Relaxed surfaces of HgMg3O4 (Pm-3m)

Miller indices refer to the conventional cell with roughly a = 4.4 Å. A slab's termination, or an adsorbate's site, needn't be the most stable one. Unless it was free, the lattice is the bulk crystal's, which may come from another functional.

A (100) slab (3 Hg, 9 Mg and 12 O atoms), relaxed in r2SCAN+rVV10 with the first 8 atoms held:
24
Lattice="4.4551 0 0 0 4.4551 0 0 0 25.4578" pbc="T T F"
Hg 0 0 11.615
O 2.228 0 11.615
O 0 2.228 11.615
Mg 2.228 2.228 11.615
O 0 0 13.843
Mg 2.228 0 13.843
Mg 0 2.228 13.843
O 2.228 2.228 13.843
Hg 0 0 6.87
O 2.228 0 7.339
O 0 2.228 7.339
Mg 2.228 2.228 7.449
O 0 0 9.342
Mg 2.228 0 9.429
Mg 0 2.228 9.429
O 2.228 2.228 9.502
O 2.228 0 15.977
O 0 2.228 15.977
Mg 2.228 2.228 15.963
Hg 0 0 16.161
O 2.228 2.228 18.033
Mg 2.228 0 18.136
Mg 0 2.228 18.136
O 0 0 18.507

A (211) slab (6 Hg, 18 Mg and 24 O atoms), relaxed in r2SCAN+rVV10:
48
Lattice="6.3005 0 0 0 7.7165 0 0 0 25.2328" pbc="T T F"
O 4.739 3.691 7.31
Hg 0.127 2.626 7.537
Mg 1.503 7.315 7.485
O 1.851 1.526 7.66
O 2.841 6.035 7.973
Mg 4.674 5.403 8.241
Mg 3.448 2.618 8.304
O 0.041 6.462 8.427
O 4.705 1.357 9.202
Mg 1.555 5.113 9.228
Hg 3.058 0.074 9.755
O 0.281 3.61 9.857
O 3.11 3.783 9.995
Mg 5.985 7.682 10.017
Mg 4.787 2.589 10.847
O 1.664 6.513 10.823
Mg 1.651 2.66 11.026
O 4.607 6.55 10.975
Hg 6.202 5.112 11.502
O 0.022 1.28 11.68
Mg 3.178 5.179 11.689
O 3.088 1.313 11.77
O 4.717 3.758 12.602
O 1.567 3.959 12.631
Mg 1.503 7.715 12.555
Mg 4.654 0.002 12.677
Mg 0.028 2.537 13.544
O 6.238 6.404 13.463
O 3.173 6.437 13.553
Hg 3.052 2.605 13.73
Mg 4.801 5.056 14.207
O 1.456 1.167 14.258
O 4.814 1.204 14.41
Mg 1.637 5.128 14.385
Mg 2.835 0.034 15.216
O 6.26 3.934 15.238
O 3.431 4.106 15.376
Hg 6.209 7.642 15.478
Mg 4.705 2.604 16.005
O 1.554 6.36 16.03
O 3.191 1.254 16.806
Mg 0.297 5.099 16.928
Mg 1.524 2.314 16.991
O 5.991 1.681 17.259
O 5.001 6.191 17.573
Mg 4.654 0.402 17.748
Hg 3.277 5.091 17.696
O 1.588 4.025 17.923

A (110) slab (4 Hg, 12 Mg and 16 O atoms), relaxed in r2SCAN+rVV10 with the first 12 atoms held:
32
Lattice="4.4551 0 0 0 6.3005 0 0 0 26.921" pbc="T T F"
Hg 0 0 11.885
O 2.228 0 11.885
Mg 0 3.15 11.885
O 2.228 3.15 11.885
O 0 1.575 13.461
Mg 2.228 1.575 13.461
O 0 4.725 13.461
Mg 2.228 4.725 13.461
Mg 0 0 15.036
O 2.228 0 15.036
Hg 0 3.15 15.036
O 2.228 3.15 15.036
O 0 5.067 7.338
Mg 2.228 4.93 7.589
Hg 0 3.064 8.385
O 2.228 3.297 8.817
Mg 0 6.152 9.029
O 2.228 6.225 9.037
O 0 1.61 10.123
Mg 2.228 1.624 10.156
O 0 4.596 10.391
Mg 2.228 4.676 10.43
O 0 1.445 16.53
Mg 2.228 1.526 16.492
O 0 4.761 16.798
Mg 2.228 4.774 16.765
Mg 0 3.002 17.892
O 2.228 3.075 17.884
O 2.228 0.147 18.104
Hg 0 6.214 18.536
Mg 2.228 1.78 19.332
O 0 1.917 19.583
